Relaxed structures: I41md NbAs(101) on P63/mmc InGaO3(10-10)

2 cells of NbAs(101) on 1 of InGaO3(10-10), with [010] along [1-210]; the film is strained by −1.6% and −3.8% in the plane and +2.8% along its normal. The learned potential PET-MAD placed the film on the substrate, for up to three pairs of terminations. DFT then relaxed up to 6 Å on each side of the interface, with the rest of the substrate held and the rest of the film rigid, and the same atoms of each slab alone.

The interface (16 As, 14 Ga, 14 In, 16 Nb and 42 O atoms), relaxed in r2SCAN+rVV10:
102
Lattice="3.3215 0 0 0 12.0271 0 0 0 48" pbc="T T F"
O 1.665 4.82 7.046
O 1.665 1.183 7.053
Ga 1.663 3.003 7.396
In 0.003 0.187 8.092
In 0.003 5.812 8.09
O 3.321 9.025 8.184
O 0.002 3.008 8.283
O 1.663 6.902 8.915
Ga 1.66 9.018 8.938
O 1.664 11.135 8.923
O 0.002 1.067 10.094
O 0.001 4.945 10.093
Ga 0 3.006 10.172
O 1.66 9.018 10.908
O 1.661 3.007 11.027
In 1.662 6.059 10.963
In 1.662 11.98 10.964
O 0.001 7.069 11.924
Ga 0 9.019 11.891
O 0.001 10.968 11.926
O 1.661 1.052 12.892
Ga 1.661 3.007 12.892
O 1.661 4.962 12.892
In 0 0 13.851
O 0 3.007 13.851
In 0 6.014 13.851
O 0 9.02 13.851
O 1.661 7.065 14.809
Ga 1.661 9.02 14.809
O 1.661 10.976 14.809
O 0 1.052 15.768
Ga 0 3.007 15.768
O 0 4.962 15.768
In 1.661 0 16.727
O 1.661 3.007 16.727
In 1.661 6.014 16.727
O 1.661 9.02 16.727
O 0 7.065 17.686
Ga 0 9.02 17.686
O 0 10.976 17.686
O 1.661 1.052 18.645
Ga 1.661 3.007 18.645
O 1.661 4.962 18.645
In 0 0 19.604
O 0 3.007 19.604
In 0 6.014 19.604
O 0 9.02 19.604
O 1.661 7.065 20.562
Ga 1.661 9.02 20.562
O 1.661 10.976 20.562
O 0.022 1.018 21.527
Ga 0.009 2.993 21.5
O 3.309 5.01 21.535
O 1.671 3.112 22.394
In 1.632 6.048 22.483
O 1.602 9.041 22.488
In 1.692 11.903 22.473
O 3.287 7.069 23.533
Ga 3.233 9.041 23.487
O 0.05 10.97 23.604
O 1.774 1.095 24.157
Ga 1.709 3.062 24.298
O 1.565 5.001 24.441
O 0.052 2.877 25.143
In 0.171 0.605 25.326
In 3.154 5.888 25.431
O 2.958 8.941 25.406
Ga 1.322 8.801 26.375
O 1.299 6.901 26.564
O 2.018 0.412 26.748
As 2.695 4.325 28.062
As 0.814 10.172 28.261
Nb 2.408 0.183 28.641
Nb 1.058 6.332 28.655
Nb 0.976 2.901 29.491
Nb 2.514 8.81 29.681
As 0.85 0.511 30.624
As 2.644 6.46 30.66
As 2.607 3.231 31.471
As 0.888 9.279 31.583
Nb 0.947 5.094 32.111
Nb 2.549 11.177 32.108
Nb 0.929 1.851 32.905
Nb 2.565 7.851 32.928
As 2.577 5.528 34.072
As 0.916 11.541 34.072
As 2.577 2.276 34.885
As 0.916 8.29 34.885
Nb 0.916 4.152 35.507
Nb 2.577 10.166 35.507
Nb 0.916 0.865 36.319
Nb 2.577 6.879 36.319
As 2.575 4.529 37.46
As 0.914 10.543 37.46
As 2.578 1.271 38.327
As 0.917 7.285 38.327
Nb 0.916 3.183 38.944
Nb 2.576 9.197 38.944
Nb 2.58 5.779 39.641
Nb 0.919 11.793 39.641
As 2.563 3.644 40.966
As 0.902 9.658 40.966

The strained slab of I41md NbAs(101) alone (16 As and 16 Nb atoms), relaxed in r2SCAN+rVV10:
32
Lattice="3.3215 0 0 0 12.0271 0 0 0 25.92" pbc="T T F"
As 2.57 4.222 6.567
As 0.91 10.235 6.567
Nb 2.57 0.079 7.197
Nb 0.91 6.092 7.197
Nb 0.91 2.804 7.94
Nb 2.57 8.818 7.94
As 0.909 0.474 9.089
As 2.57 6.488 9.089
As 2.57 3.218 9.906
As 0.91 9.232 9.906
Nb 0.909 5.095 10.52
Nb 2.57 11.109 10.52
Nb 0.91 1.827 11.333
Nb 2.571 7.841 11.333
As 2.57 5.508 12.485
As 0.909 11.521 12.485
As 2.571 2.256 13.298
As 0.91 8.27 13.298
Nb 0.91 4.132 13.92
Nb 2.57 10.145 13.92
Nb 0.909 0.845 14.732
Nb 2.57 6.858 14.732
As 2.568 4.509 15.873
As 0.907 10.522 15.873
As 2.571 1.251 16.739
As 0.911 7.264 16.739
Nb 0.909 3.163 17.357
Nb 2.57 9.176 17.357
Nb 2.573 5.759 18.053
Nb 0.912 11.772 18.053
As 2.556 3.624 19.378
As 0.896 9.638 19.378

The interface (16 As, 14 Ga, 14 In, 16 Nb and 42 O atoms), relaxed in r2SCAN+rVV10:
102
Lattice="3.3215 0 0 0 12.0271 0 0 0 46.08" pbc="T T F"
O 1.665 1.183 6.58
O 1.665 4.82 6.572
Ga 1.663 3.003 6.923
In 0.003 0.187 7.618
In 0.003 5.812 7.616
O 3.321 9.025 7.711
O 0.002 3.008 7.81
O 1.663 6.902 8.442
O 1.664 11.135 8.449
Ga 1.66 9.018 8.465
O 0.002 1.067 9.62
O 0.001 4.945 9.62
Ga 0 3.006 9.698
O 1.66 9.018 10.435
In 1.662 6.059 10.489
In 1.662 11.98 10.491
O 1.661 3.007 10.554
Ga 0 9.019 11.418
O 0.001 7.069 11.451
O 0.001 10.968 11.452
O 1.661 1.052 12.418
Ga 1.661 3.007 12.418
O 1.661 4.962 12.418
In 0 0 13.377
O 0 3.007 13.377
In 0 6.014 13.377
O 0 9.02 13.377
O 1.661 7.065 14.336
Ga 1.661 9.02 14.336
O 1.661 10.976 14.336
O 0 1.052 15.295
Ga 0 3.007 15.295
O 0 4.962 15.295
In 1.661 0 16.254
O 1.661 3.007 16.254
In 1.661 6.014 16.254
O 1.661 9.02 16.254
O 0 7.065 17.212
Ga 0 9.02 17.212
O 0 10.976 17.212
O 1.661 1.052 18.171
Ga 1.661 3.007 18.171
O 1.661 4.962 18.171
In 0 0 19.13
O 0 3.007 19.13
In 0 6.014 19.13
O 0 9.02 19.13
O 1.661 7.065 20.089
Ga 1.661 9.02 20.089
O 1.661 10.976 20.089
Ga 0 3.003 21.047
O 0 1.047 21.055
O 0 4.991 21.06
O 1.661 3.068 21.977
In 1.661 6.027 22.019
O 1.661 8.985 21.986
In 1.661 11.975 22.018
Ga 0 9.06 22.9
O 0 7.063 23.04
O 0 10.973 22.985
O 1.661 1.043 23.854
Ga 1.661 3.048 23.89
O 1.661 5.018 23.983
O 0.001 2.848 24.715
O 0.001 8.982 24.809
In 0 0.501 25
In 0.001 5.959 24.962
Ga 1.661 9.032 25.656
O 1.662 11.119 25.73
O 1.662 7.147 26.084
As 0.002 4.601 27.26
As 1.662 10.693 27.538
As 0.001 1.276 27.918
As 1.662 7.246 28.055
Nb 1.662 3.203 28.644
Nb 0.002 9.164 28.723
Nb 0.002 5.907 29.478
Nb 1.662 0.027 29.563
As 0.002 3.612 30.639
As 1.662 9.655 30.659
As 0.002 0.386 31.518
As 1.662 6.379 31.469
Nb 1.662 2.263 32.087
Nb 0.002 8.255 32.081
Nb 0.002 4.982 32.894
Nb 1.662 10.996 32.894
As 0.001 2.661 34.053
As 1.662 8.674 34.053
As 1.663 5.337 34.872
As 0.002 11.35 34.872
Nb 1.664 1.223 35.398
Nb 0.003 7.237 35.398
Nb 0.002 3.978 36.349
Nb 1.663 9.992 36.349
As 0.003 1.577 37.296
As 1.664 7.59 37.296
As 1.663 4.375 38.447
As 0.002 10.389 38.447
Nb 1.664 0.394 38.841
Nb 0.003 6.407 38.841
Nb 3.32 2.632 39.525
Nb 1.659 8.645 39.525

The strained slab of I41md NbAs(101) alone (16 As and 16 Nb atoms), relaxed in r2SCAN+rVV10:
32
Lattice="3.3215 0 0 0 12.0271 0 0 0 25.6" pbc="T T F"
As 0.001 4.75 6.678
As 1.662 10.763 6.678
As 0.002 1.336 7.434
As 1.663 7.349 7.434
Nb 1.663 3.231 8.095
Nb 0.002 9.245 8.095
Nb 0.002 5.952 8.903
Nb 1.663 11.965 8.903
As 0.002 3.628 10.066
As 1.663 9.641 10.066
As 0.002 0.371 10.899
As 1.663 6.384 10.899
Nb 1.663 2.247 11.517
Nb 0.002 8.261 11.517
Nb 0.002 4.985 12.323
Nb 1.663 10.999 12.323
As 0.002 2.664 13.482
As 1.662 8.677 13.482
As 1.663 5.34 14.301
As 0.002 11.353 14.301
Nb 1.665 1.226 14.828
Nb 0.004 7.24 14.828
Nb 0.003 3.981 15.778
Nb 1.663 9.994 15.778
As 0.003 1.579 16.725
As 1.664 7.593 16.725
As 1.664 4.378 17.877
As 0.003 10.391 17.877
Nb 1.664 0.397 18.27
Nb 0.003 6.41 18.27
Nb 3.32 2.634 18.954
Nb 1.659 8.648 18.954
